Relaxed point defects in NaCa4B3N6 (Im-3m)

Each is one defect in a periodic cell, named by the atoms that it adds and removes. Nearby atoms may have rearranged, and its site needn't be the most stable one. Unless it was free, the lattice is the bulk crystal's, which may come from another functional.

One N vacancy (B15Ca20N29Na5, net moment 0.8 μB), relaxed in r2SCAN:
69
Lattice="-7.2198 0 7.2198 7.2198 7.2198 0 -10.8297 3.6099 -3.6099" pbc="T T T"
N -7.217 7.263 -2.282
Ca -5.522 5.391 -1.824
Ca -1.85 5.396 -1.788
Ca -5.386 9.009 -1.789
Ca 1.769 9 -1.78
Ca -9.008 5.487 -1.719
Ca -1.756 8.953 -1.733
N -10.713 3.603 -1.33
N -3.685 3.595 -1.34
N -7.225 2.268 0.032
N 0.094 2.254 0.001
B -10.821 3.604 -0.002
B -7.244 3.599 0.031
B -3.64 3.602 -0.01
B 0.038 3.584 0.003
B 3.604 3.634 -0.002
N -0.017 4.913 0.005
B -10.832 7.217 0.003
N -9.502 7.223 -0.003
Na -7.214 7.215 0.005
N -4.951 7.21 0.01
B -3.623 7.209 0.011
N -2.291 7.211 0.009
Na 0.005 7.194 0.026
N 2.309 7.221 -0.001
B 3.641 7.218 0.002
N 4.975 7.217 0.003
N -7.217 9.501 -0.043
N -7.25 4.929 0.053
N -10.926 3.608 1.326
N -3.591 3.606 1.319
Ca -9.008 8.939 1.733
Ca -5.421 1.808 1.799
Ca -1.788 1.8 1.801
Ca -12.683 5.433 1.787
Ca -9.05 5.392 1.828
Ca -5.429 5.422 1.797
Ca -1.805 5.408 1.811
Ca 1.825 5.428 1.792
Ca -5.522 9.044 1.829
Ca -1.85 9.007 1.824
N -7.25 7.167 2.29
N -0.017 7.215 2.306
N -3.611 1.333 3.585
Na -17.944 3.599 3.62
B -14.697 3.607 3.612
N -13.368 3.609 3.611
Na -10.924 3.612 3.608
N -8.584 3.6 3.62
B -7.252 3.606 3.614
N -5.919 3.608 3.611
Na -3.614 3.627 3.593
N -1.33 3.6 3.619
N -10.926 5.894 3.611
N -3.591 5.901 3.614
B -10.821 7.222 3.616
B -7.244 7.189 3.62
B -3.64 7.23 3.617
B 0.038 7.217 3.636
B 3.604 7.221 3.586
N -10.713 8.55 3.617
N -3.685 8.56 3.625
N -7.225 7.188 4.952
N 0.094 7.219 4.966
Ca -9.029 1.8 5.42
Ca -5.379 1.866 5.354
Ca -5.421 5.42 5.412
Ca -1.788 5.419 5.42
N -3.611 3.635 5.887
